Relaxed structures from a DFT study of an adlayer of Cp on Mo/N-terminated β-Mo2N(001)

They can include metastable forms and reference structures, such as a clean host or a free molecule. Learned potentials proposed many of the starting structures, and made any amorphous part.

A slab (C15H15Mo108N54), relaxed in rev-vdW-DF2 with the first 108 atoms held:
192
Lattice="12.7318 0 0 0 12.7318 0 0 0 27.5" pbc="T T F"
Mo 2.132 0 6
Mo 6.376 0 6
Mo 10.62 0 6
Mo 2.132 4.244 6
Mo 6.376 4.244 6
Mo 10.62 4.244 6
Mo 2.132 8.488 6
Mo 6.376 8.488 6
Mo 10.62 8.488 6
N 0.01 0 6.094
N 4.254 0 6.094
N 8.498 0 6.094
N 0.01 4.244 6.094
N 4.254 4.244 6.094
N 8.498 4.244 6.094
N 0.01 8.488 6.094
N 4.254 8.488 6.094
N 8.498 8.488 6.094
Mo 0.01 2.122 6.189
Mo 4.254 2.122 6.189
Mo 8.498 2.122 6.189
Mo 0.01 6.366 6.189
Mo 4.254 6.366 6.189
Mo 8.498 6.366 6.189
Mo 0.01 10.61 6.189
Mo 4.254 10.61 6.189
Mo 8.498 10.61 6.189
Mo 2.132 2.122 7.997
Mo 6.376 2.122 7.997
Mo 10.62 2.122 7.997
Mo 2.132 6.366 7.997
Mo 6.376 6.366 7.997
Mo 10.62 6.366 7.997
Mo 2.132 10.61 7.997
Mo 6.376 10.61 7.997
Mo 10.62 10.61 7.997
N 2.132 0 8.091
N 6.376 0 8.091
N 10.62 0 8.091
N 2.132 4.244 8.091
N 6.376 4.244 8.091
N 10.62 4.244 8.091
N 2.132 8.488 8.091
N 6.376 8.488 8.091
N 10.62 8.488 8.091
Mo 0.01 0 8.185
Mo 4.254 0 8.185
Mo 8.498 0 8.185
Mo 0.01 4.244 8.185
Mo 4.254 4.244 8.185
Mo 8.498 4.244 8.185
Mo 0.01 8.488 8.185
Mo 4.254 8.488 8.185
Mo 8.498 8.488 8.185
Mo 0.01 2.122 9.993
Mo 4.254 2.122 9.993
Mo 8.498 2.122 9.993
Mo 0.01 6.366 9.993
Mo 4.254 6.366 9.993
Mo 8.498 6.366 9.993
Mo 0.01 10.61 9.993
Mo 4.254 10.61 9.993
Mo 8.498 10.61 9.993
N 2.132 2.122 10.088
N 6.376 2.122 10.088
N 10.62 2.122 10.088
N 2.132 6.366 10.088
N 6.376 6.366 10.088
N 10.62 6.366 10.088
N 2.132 10.61 10.088
N 6.376 10.61 10.088
N 10.62 10.61 10.088
Mo 2.132 0 10.182
Mo 6.376 0 10.182
Mo 10.62 0 10.182
Mo 2.132 4.244 10.182
Mo 6.376 4.244 10.182
Mo 10.62 4.244 10.182
Mo 2.132 8.488 10.182
Mo 6.376 8.488 10.182
Mo 10.62 8.488 10.182
Mo 0.01 0 11.99
Mo 4.254 0 11.99
Mo 8.498 0 11.99
Mo 0.01 4.244 11.99
Mo 4.254 4.244 11.99
Mo 8.498 4.244 11.99
Mo 0.01 8.488 11.99
Mo 4.254 8.488 11.99
Mo 8.498 8.488 11.99
N 0.01 2.122 12.084
N 4.254 2.122 12.084
N 8.498 2.122 12.084
N 0.01 6.366 12.084
N 4.254 6.366 12.084
N 8.498 6.366 12.084
N 0.01 10.61 12.084
N 4.254 10.61 12.084
N 8.498 10.61 12.084
Mo 2.132 2.122 12.178
Mo 6.376 2.122 12.178
Mo 10.62 2.122 12.178
Mo 2.132 6.366 12.178
Mo 6.376 6.366 12.178
Mo 10.62 6.366 12.178
Mo 2.132 10.61 12.178
Mo 6.376 10.61 12.178
Mo 10.62 10.61 12.178
N 0.012 0.009 14.041
N 0.005 4.243 14.046
N 8.489 4.239 14.044
N 4.256 4.253 14.042
N 0.001 8.483 14.044
N 4.249 8.486 14.046
N 8.5 8.497 14.042
N 4.245 12.727 14.044
N 8.492 12.731 14.046
Mo 6.352 -0.001 14.149
Mo 10.652 0.03 14.141
Mo 6.368 4.236 14.117
Mo 10.596 4.242 14.149
Mo 2.164 4.274 14.142
Mo 2.108 8.487 14.149
Mo 6.408 8.517 14.142
Mo 10.611 8.48 14.117
Mo 2.124 12.724 14.117
Mo 4.241 2.134 14.242
Mo 8.541 2.117 14.241
Mo 12.688 2.115 14.245
Mo 0.053 6.361 14.241
Mo 4.2 6.359 14.245
Mo 8.484 6.378 14.242
Mo 4.297 10.605 14.241
Mo 8.444 10.603 14.245
Mo 12.728 10.622 14.242
Mo 2.192 2.123 15.978
Mo 10.59 2.134 15.967
Mo 0.02 4.234 16.024
Mo 2.102 6.378 15.966
Mo 6.436 6.366 15.978
Mo 4.264 8.477 16.024
Mo 6.347 10.622 15.967
Mo 10.68 10.61 15.979
Mo 8.508 12.721 16.024
Mo 4.359 0.072 16.075
Mo 6.306 2.159 16.068
Mo 4.177 4.123 16.138
Mo 8.604 4.316 16.076
Mo 10.55 6.403 16.069
Mo 8.42 8.368 16.138
Mo 0.115 8.56 16.076
Mo 2.062 10.647 16.068
Mo 12.665 12.612 16.138
N 2.153 0.034 16.194
N 6.397 4.277 16.194
N 10.64 8.521 16.193
N 10.567 0.056 16.285
N 10.701 4.214 16.299
N 2.079 4.3 16.285
N 2.213 8.458 16.299
N 6.323 8.544 16.285
N 6.457 12.701 16.299
C 4.687 1.534 17.816
C 3.633 2.564 17.838
C 8.931 5.778 17.816
C 7.876 6.808 17.837
C 0.444 10.023 17.815
C 12.121 11.053 17.837
H 2.562 2.288 18.081
H 6.806 6.532 18.081
H 11.051 10.776 18.081
H 4.448 0.475 18.165
H 8.691 4.719 18.164
H 0.205 8.964 18.164
C 5.887 2.15 18.401
C 10.13 6.393 18.402
C 1.644 10.638 18.401
C 4.195 3.752 18.488
C 8.439 7.995 18.488
C 12.683 12.24 18.488
H 6.747 1.597 18.779
C 5.532 3.451 18.831
H 10.991 5.84 18.78
C 9.775 7.694 18.832
H 2.504 10.085 18.779
C 1.288 11.939 18.831
H 12.108 0.341 18.89
H 3.62 4.584 18.89
H 7.864 8.828 18.89
H 6.208 4.139 19.339
H 10.451 8.381 19.341
H 1.965 12.627 19.339

A slab (C15H15Mo108N54), relaxed in rev-vdW-DF2 with the first 108 atoms held:
192
Lattice="12.7318 0 0 0 12.7318 0 0 0 27.5" pbc="T T F"
Mo 2.132 0 6
Mo 6.376 0 6
Mo 10.62 0 6
Mo 2.132 4.244 6
Mo 6.376 4.244 6
Mo 10.62 4.244 6
Mo 2.132 8.488 6
Mo 6.376 8.488 6
Mo 10.62 8.488 6
N 0.01 0 6.094
N 4.254 0 6.094
N 8.498 0 6.094
N 0.01 4.244 6.094
N 4.254 4.244 6.094
N 8.498 4.244 6.094
N 0.01 8.488 6.094
N 4.254 8.488 6.094
N 8.498 8.488 6.094
Mo 0.01 2.122 6.189
Mo 4.254 2.122 6.189
Mo 8.498 2.122 6.189
Mo 0.01 6.366 6.189
Mo 4.254 6.366 6.189
Mo 8.498 6.366 6.189
Mo 0.01 10.61 6.189
Mo 4.254 10.61 6.189
Mo 8.498 10.61 6.189
Mo 2.132 2.122 7.997
Mo 6.376 2.122 7.997
Mo 10.62 2.122 7.997
Mo 2.132 6.366 7.997
Mo 6.376 6.366 7.997
Mo 10.62 6.366 7.997
Mo 2.132 10.61 7.997
Mo 6.376 10.61 7.997
Mo 10.62 10.61 7.997
N 2.132 0 8.091
N 6.376 0 8.091
N 10.62 0 8.091
N 2.132 4.244 8.091
N 6.376 4.244 8.091
N 10.62 4.244 8.091
N 2.132 8.488 8.091
N 6.376 8.488 8.091
N 10.62 8.488 8.091
Mo 0.01 0 8.185
Mo 4.254 0 8.185
Mo 8.498 0 8.185
Mo 0.01 4.244 8.185
Mo 4.254 4.244 8.185
Mo 8.498 4.244 8.185
Mo 0.01 8.488 8.185
Mo 4.254 8.488 8.185
Mo 8.498 8.488 8.185
Mo 0.01 2.122 9.993
Mo 4.254 2.122 9.993
Mo 8.498 2.122 9.993
Mo 0.01 6.366 9.993
Mo 4.254 6.366 9.993
Mo 8.498 6.366 9.993
Mo 0.01 10.61 9.993
Mo 4.254 10.61 9.993
Mo 8.498 10.61 9.993
N 2.132 2.122 10.088
N 6.376 2.122 10.088
N 10.62 2.122 10.088
N 2.132 6.366 10.088
N 6.376 6.366 10.088
N 10.62 6.366 10.088
N 2.132 10.61 10.088
N 6.376 10.61 10.088
N 10.62 10.61 10.088
Mo 2.132 0 10.182
Mo 6.376 0 10.182
Mo 10.62 0 10.182
Mo 2.132 4.244 10.182
Mo 6.376 4.244 10.182
Mo 10.62 4.244 10.182
Mo 2.132 8.488 10.182
Mo 6.376 8.488 10.182
Mo 10.62 8.488 10.182
Mo 0.01 0 11.99
Mo 4.254 0 11.99
Mo 8.498 0 11.99
Mo 0.01 4.244 11.99
Mo 4.254 4.244 11.99
Mo 8.498 4.244 11.99
Mo 0.01 8.488 11.99
Mo 4.254 8.488 11.99
Mo 8.498 8.488 11.99
N 0.01 2.122 12.084
N 4.254 2.122 12.084
N 8.498 2.122 12.084
N 0.01 6.366 12.084
N 4.254 6.366 12.084
N 8.498 6.366 12.084
N 0.01 10.61 12.084
N 4.254 10.61 12.084
N 8.498 10.61 12.084
Mo 2.132 2.122 12.178
Mo 6.376 2.122 12.178
Mo 10.62 2.122 12.178
Mo 2.132 6.366 12.178
Mo 6.376 6.366 12.178
Mo 10.62 6.366 12.178
Mo 2.132 10.61 12.178
Mo 6.376 10.61 12.178
Mo 10.62 10.61 12.178
N 4.248 0.01 14.034
N 12.727 4.254 14.038
N 4.263 8.479 14.037
N 8.498 8.498 14.044
N 0.015 12.718 14.034
N 8.498 0.006 14.058
N 4.25 4.243 14.051
N 8.5 4.235 14.051
Mo 10.616 4.26 14.069
N 0.01 8.483 14.052
Mo 6.376 8.482 14.094
Mo 2.132 12.725 14.073
Mo 6.353 0.006 14.163
Mo 4.289 2.113 14.249
Mo 8.438 2.13 14.248
Mo 12.713 2.136 14.241
Mo 6.402 4.196 14.162
Mo 2.089 4.251 14.154
Mo 4.178 6.368 14.248
Mo 8.492 6.356 14.237
Mo 2.169 8.48 14.156
Mo 10.605 8.517 14.162
Mo 4.272 10.593 14.238
Mo 8.572 10.617 14.235
Mo 10.646 12.718 14.161
Mo 0.064 6.363 14.265
Mo 12.712 10.613 14.252
Mo 6.351 2.088 15.982
Mo 10.676 2.171 15.986
Mo 4.226 4.231 16.028
Mo 6.428 6.349 15.963
Mo 2.13 6.369 15.981
Mo 0.041 8.512 16.034
Mo 6.34 10.558 15.992
Mo 10.622 10.631 15.988
Mo 8.501 12.728 16.039
Mo 12.667 0.081 16.06
Mo 2.039 2.1 16.064
Mo 0.067 4.127 16.126
N 10.577 4.283 16.135
Mo 8.357 4.363 16.14
Mo 10.518 6.366 16.066
Mo 8.613 8.433 16.077
Mo 4.23 8.599 16.131
Mo 2.235 10.617 16.071
Mo 4.332 12.644 16.059
N 2.135 12.726 16.142
N 6.422 8.426 16.174
N 10.575 0.019 16.326
N 6.264 4.163 16.316
N 2.158 4.282 16.283
N 2.12 8.446 16.285
N 10.722 8.561 16.314
N 6.429 12.708 16.328
C 0.406 1.497 17.797
C 12.148 2.596 17.819
C 7.846 5.939 17.797
C 8.923 6.951 17.788
C 4.895 10.155 17.813
C 3.872 11.223 17.799
H 6.78 6.249 18.04
H 0.097 0.456 18.143
H 11.069 2.377 18.084
H 8.688 8.015 18.141
H 5.972 10.403 18.073
H 4.153 12.271 18.146
C 1.638 2.021 18.4
C 10.091 6.321 18.421
C 2.663 10.655 18.41
C 0.066 3.741 18.471
C 8.362 4.757 18.495
C 4.3 8.992 18.478
H 2.464 1.412 18.767
C 1.375 3.341 18.826
H 10.948 6.87 18.816
C 2.979 9.345 18.841
H 1.821 11.234 18.79
H 7.755 3.95 18.904
H 12.305 4.628 18.86
C 9.685 5.045 18.884
H 4.85 8.145 18.885
H 2.1 3.986 19.322
H 2.283 8.681 19.353
H 10.305 4.365 19.466

A slab (C20H20Mo108N54), relaxed in rev-vdW-DF2 with the first 108 atoms held:
202
Lattice="12.7318 0 0 0 12.7318 0 0 0 27.5" pbc="T T F"
Mo 2.132 0 6
Mo 6.376 0 6
Mo 10.62 0 6
Mo 2.132 4.244 6
Mo 6.376 4.244 6
Mo 10.62 4.244 6
Mo 2.132 8.488 6
Mo 6.376 8.488 6
Mo 10.62 8.488 6
N 0.01 0 6.094
N 4.254 0 6.094
N 8.498 0 6.094
N 0.01 4.244 6.094
N 4.254 4.244 6.094
N 8.498 4.244 6.094
N 0.01 8.488 6.094
N 4.254 8.488 6.094
N 8.498 8.488 6.094
Mo 0.01 2.122 6.189
Mo 4.254 2.122 6.189
Mo 8.498 2.122 6.189
Mo 0.01 6.366 6.189
Mo 4.254 6.366 6.189
Mo 8.498 6.366 6.189
Mo 0.01 10.61 6.189
Mo 4.254 10.61 6.189
Mo 8.498 10.61 6.189
Mo 2.132 2.122 7.997
Mo 6.376 2.122 7.997
Mo 10.62 2.122 7.997
Mo 2.132 6.366 7.997
Mo 6.376 6.366 7.997
Mo 10.62 6.366 7.997
Mo 2.132 10.61 7.997
Mo 6.376 10.61 7.997
Mo 10.62 10.61 7.997
N 2.132 0 8.091
N 6.376 0 8.091
N 10.62 0 8.091
N 2.132 4.244 8.091
N 6.376 4.244 8.091
N 10.62 4.244 8.091
N 2.132 8.488 8.091
N 6.376 8.488 8.091
N 10.62 8.488 8.091
Mo 0.01 0 8.185
Mo 4.254 0 8.185
Mo 8.498 0 8.185
Mo 0.01 4.244 8.185
Mo 4.254 4.244 8.185
Mo 8.498 4.244 8.185
Mo 0.01 8.488 8.185
Mo 4.254 8.488 8.185
Mo 8.498 8.488 8.185
Mo 0.01 2.122 9.993
Mo 4.254 2.122 9.993
Mo 8.498 2.122 9.993
Mo 0.01 6.366 9.993
Mo 4.254 6.366 9.993
Mo 8.498 6.366 9.993
Mo 0.01 10.61 9.993
Mo 4.254 10.61 9.993
Mo 8.498 10.61 9.993
N 2.132 2.122 10.088
N 6.376 2.122 10.088
N 10.62 2.122 10.088
N 2.132 6.366 10.088
N 6.376 6.366 10.088
N 10.62 6.366 10.088
N 2.132 10.61 10.088
N 6.376 10.61 10.088
N 10.62 10.61 10.088
Mo 2.132 0 10.182
Mo 6.376 0 10.182
Mo 10.62 0 10.182
Mo 2.132 4.244 10.182
Mo 6.376 4.244 10.182
Mo 10.62 4.244 10.182
Mo 2.132 8.488 10.182
Mo 6.376 8.488 10.182
Mo 10.62 8.488 10.182
Mo 0.01 0 11.99
Mo 4.254 0 11.99
Mo 8.498 0 11.99
Mo 0.01 4.244 11.99
Mo 4.254 4.244 11.99
Mo 8.498 4.244 11.99
Mo 0.01 8.488 11.99
Mo 4.254 8.488 11.99
Mo 8.498 8.488 11.99
N 0.01 2.122 12.084
N 4.254 2.122 12.084
N 8.498 2.122 12.084
N 0.01 6.366 12.084
N 4.254 6.366 12.084
N 8.498 6.366 12.084
N 0.01 10.61 12.084
N 4.254 10.61 12.084
N 8.498 10.61 12.084
Mo 2.132 2.122 12.178
Mo 6.376 2.122 12.178
Mo 10.62 2.122 12.178
Mo 2.132 6.366 12.178
Mo 6.376 6.366 12.178
Mo 10.62 6.366 12.178
Mo 2.132 10.61 12.178
Mo 6.376 10.61 12.178
Mo 10.62 10.61 12.178
N 8.507 0.001 14.043
N 8.496 4.228 14.035
N 0.017 4.261 14.026
N 4.258 8.498 14.038
N 8.496 8.469 14.03
N 0 12.724 14.036
Mo 10.617 12.722 14.019
N 4.255 0.008 14.05
N 4.254 4.231 14.051
Mo 2.145 4.261 14.132
Mo 10.624 4.289 14.132
N 0.009 8.487 14.051
Mo 2.142 8.5 14.142
Mo 6.37 8.496 14.118
Mo 4.33 2.134 14.248
Mo 12.73 2.12 14.228
Mo 6.382 4.197 14.154
Mo 4.272 6.358 14.238
Mo 12.721 6.373 14.249
Mo 10.596 8.441 14.169
Mo 0.061 10.628 14.249
Mo 4.194 10.618 14.23
Mo 8.502 10.609 14.237
Mo 2.096 12.728 14.151
Mo 6.413 12.724 14.167
Mo 8.436 2.11 14.27
Mo 8.543 6.349 14.254
Mo 10.719 2.1 15.941
Mo 6.362 2.11 15.983
Mo 0.047 4.146 16.045
Mo 6.284 6.352 15.953
Mo 12.697 8.542 16.03
Mo 8.502 8.585 16.05
Mo 2.148 10.614 15.973
Mo 10.54 10.631 15.966
Mo 4.258 12.726 16.024
Mo 0.088 0.114 16.114
Mo 2.068 2.122 16.082
Mo 8.564 4.287 16.113
Mo 4.342 4.376 16.14
Mo 10.581 6.348 16.06
Mo 2.214 6.38 16.069
Mo 4.138 8.44 16.068
Mo 6.431 10.578 16.093
Mo 8.41 12.609 16.126
N 10.617 12.729 16.08
N 10.676 4.228 16.217
N 2.194 4.272 16.206
N 6.317 8.434 16.21
N 6.312 0.016 16.3
N 6.47 4.18 16.279
N 10.608 8.491 16.31
N 2.022 8.553 16.294
N 2.194 12.698 16.278
C 12.141 1.657 17.776
C 0.482 2.677 17.79
C 4.85 5.942 17.821
C 3.806 6.989 17.787
C 8.08 9.991 17.797
C 9.122 11.046 17.793
H 11.079 1.967 18.015
H 0.242 3.721 18.148
H 5.906 6.235 18.079
H 8.004 6.388 18.088
H 4.071 8.053 18.121
H 10.191 10.772 18.056
C 8.854 5.717 18.189
H 8.351 8.951 18.162
C 1.659 2.032 18.4
C 10.211 6.197 18.404
C 2.616 6.416 18.424
C 6.882 10.582 18.415
C 12.66 0.465 18.452
C 4.283 4.79 18.535
C 8.55 12.221 18.462
C 8.775 4.363 18.626
H 10.43 7.252 18.591
C 1.263 0.738 18.82
H 2.536 2.546 18.785
H 7.845 3.827 18.817
H 1.771 6.998 18.794
H 6.045 10.015 18.823
C 7.228 11.89 18.835
H 12.064 12.371 18.838
H 9.114 0.332 18.862
C 2.969 5.138 18.915
H 4.858 3.97 18.962
C 10.895 5.127 19.088
C 10.052 4.038 19.207
H 1.918 0.028 19.325
H 6.547 12.57 19.349
H 2.303 4.509 19.504
H 11.921 5.188 19.453
H 10.301 3.087 19.678

A slab (C20H20Mo108N54), relaxed in rev-vdW-DF2 with the first 108 atoms held:
202
Lattice="12.7318 0 0 0 12.7318 0 0 0 27.5" pbc="T T F"
Mo 2.132 0 6
Mo 6.376 0 6
Mo 10.62 0 6
Mo 2.132 4.244 6
Mo 6.376 4.244 6
Mo 10.62 4.244 6
Mo 2.132 8.488 6
Mo 6.376 8.488 6
Mo 10.62 8.488 6
N 0.01 0 6.094
N 4.254 0 6.094
N 8.498 0 6.094
N 0.01 4.244 6.094
N 4.254 4.244 6.094
N 8.498 4.244 6.094
N 0.01 8.488 6.094
N 4.254 8.488 6.094
N 8.498 8.488 6.094
Mo 0.01 2.122 6.189
Mo 4.254 2.122 6.189
Mo 8.498 2.122 6.189
Mo 0.01 6.366 6.189
Mo 4.254 6.366 6.189
Mo 8.498 6.366 6.189
Mo 0.01 10.61 6.189
Mo 4.254 10.61 6.189
Mo 8.498 10.61 6.189
Mo 2.132 2.122 7.997
Mo 6.376 2.122 7.997
Mo 10.62 2.122 7.997
Mo 2.132 6.366 7.997
Mo 6.376 6.366 7.997
Mo 10.62 6.366 7.997
Mo 2.132 10.61 7.997
Mo 6.376 10.61 7.997
Mo 10.62 10.61 7.997
N 2.132 0 8.091
N 6.376 0 8.091
N 10.62 0 8.091
N 2.132 4.244 8.091
N 6.376 4.244 8.091
N 10.62 4.244 8.091
N 2.132 8.488 8.091
N 6.376 8.488 8.091
N 10.62 8.488 8.091
Mo 0.01 0 8.185
Mo 4.254 0 8.185
Mo 8.498 0 8.185
Mo 0.01 4.244 8.185
Mo 4.254 4.244 8.185
Mo 8.498 4.244 8.185
Mo 0.01 8.488 8.185
Mo 4.254 8.488 8.185
Mo 8.498 8.488 8.185
Mo 0.01 2.122 9.993
Mo 4.254 2.122 9.993
Mo 8.498 2.122 9.993
Mo 0.01 6.366 9.993
Mo 4.254 6.366 9.993
Mo 8.498 6.366 9.993
Mo 0.01 10.61 9.993
Mo 4.254 10.61 9.993
Mo 8.498 10.61 9.993
N 2.132 2.122 10.088
N 6.376 2.122 10.088
N 10.62 2.122 10.088
N 2.132 6.366 10.088
N 6.376 6.366 10.088
N 10.62 6.366 10.088
N 2.132 10.61 10.088
N 6.376 10.61 10.088
N 10.62 10.61 10.088
Mo 2.132 0 10.182
Mo 6.376 0 10.182
Mo 10.62 0 10.182
Mo 2.132 4.244 10.182
Mo 6.376 4.244 10.182
Mo 10.62 4.244 10.182
Mo 2.132 8.488 10.182
Mo 6.376 8.488 10.182
Mo 10.62 8.488 10.182
Mo 0.01 0 11.99
Mo 4.254 0 11.99
Mo 8.498 0 11.99
Mo 0.01 4.244 11.99
Mo 4.254 4.244 11.99
Mo 8.498 4.244 11.99
Mo 0.01 8.488 11.99
Mo 4.254 8.488 11.99
Mo 8.498 8.488 11.99
N 0.01 2.122 12.084
N 4.254 2.122 12.084
N 8.498 2.122 12.084
N 0.01 6.366 12.084
N 4.254 6.366 12.084
N 8.498 6.366 12.084
N 0.01 10.61 12.084
N 4.254 10.61 12.084
N 8.498 10.61 12.084
Mo 2.132 2.122 12.178
Mo 6.376 2.122 12.178
Mo 10.62 2.122 12.178
Mo 2.132 6.366 12.178
Mo 6.376 6.366 12.178
Mo 10.62 6.366 12.178
Mo 2.132 10.61 12.178
Mo 6.376 10.61 12.178
Mo 10.62 10.61 12.178
N 4.249 4.234 14.039
N 8.492 4.223 14.033
N 0.009 4.266 14.021
N 4.266 8.492 14.043
N 8.504 8.469 14.028
N 0.008 12.724 14.033
N 8.51 12.727 14.039
Mo 10.627 12.71 14.035
Mo 2.129 4.232 14.118
Mo 6.39 4.202 14.146
Mo 10.618 4.277 14.125
N 0.011 8.49 14.052
Mo 6.378 8.479 14.061
N 4.255 12.725 14.055
Mo 6.403 0.011 14.16
Mo 0.005 2.117 14.228
Mo 4.303 2.114 14.238
Mo 8.537 6.353 14.249
Mo 10.602 8.44 14.164
Mo 2.153 8.49 14.154
Mo 0.064 10.623 14.246
Mo 2.1 12.727 14.153
Mo 8.435 2.112 14.274
Mo 0.005 6.365 14.259
Mo 4.284 6.381 14.263
Mo 4.204 10.601 14.267
Mo 8.529 10.62 14.259
Mo 10.695 2.097 15.947
Mo 6.325 2.143 15.986
Mo 0.016 4.139 16.044
Mo 2.235 6.373 16.04
Mo 6.254 6.39 15.976
Mo 12.716 8.516 16.029
Mo 2.129 10.614 15.98
Mo 10.533 10.619 15.989
Mo 4.237 12.727 16.035
Mo 8.403 0.013 16.109
Mo 0.052 0.119 16.116
Mo 2.054 2.123 16.077
Mo 4.299 4.278 16.072
Mo 8.511 4.3 16.118
Mo 10.563 6.337 16.062
Mo 4.149 8.502 16.115
N 6.337 8.488 16.14
Mo 8.532 8.574 16.051
Mo 6.476 10.617 16.057
N 10.59 12.704 16.095
N 10.634 4.21 16.209
N 2.159 4.256 16.202
N 6.287 0.059 16.285
N 6.416 4.232 16.282
N 2.037 8.538 16.298
N 10.636 8.471 16.309
N 2.16 12.691 16.282
C 12.134 1.649 17.79
C 0.443 2.698 17.793
C 4.057 5.57 17.898
C 8.209 9.886 17.874
H 11.063 1.931 18.023
C 5.237 6.462 18.038
H 8.017 6.476 18.038
C 9.443 10.715 18.003
H 0.168 3.744 18.127
H 4.141 4.495 18.243
C 8.839 5.774 18.154
C 2.837 6.322 18.248
H 8.228 8.816 18.23
C 7.039 10.703 18.25
C 1.631 2.116 18.428
C 10.208 6.194 18.407
C 4.671 7.767 18.429
C 8.961 12.042 18.415
C 12.697 0.479 18.468
C 8.69 4.417 18.579
H 6.081 6.071 18.631
H 10.467 7.237 18.606
C 3.292 7.657 18.576
H 10.296 10.275 18.55
C 7.58 12.019 18.561
H 9.601 0.136 18.73
H 2.472 2.684 18.826
H 7.731 3.938 18.779
H 1.981 5.867 18.756
H 5.26 8.616 18.77
H 6.19 10.317 18.82
H 6.977 0.122 18.92
C 1.286 0.811 18.853
H 2.638 8.458 18.92
H 12.132 12.367 18.861
C 10.83 5.091 19.103
C 9.941 4.039 19.192
H 1.962 0.135 19.377
H 11.845 5.107 19.5
H 10.136 3.075 19.661
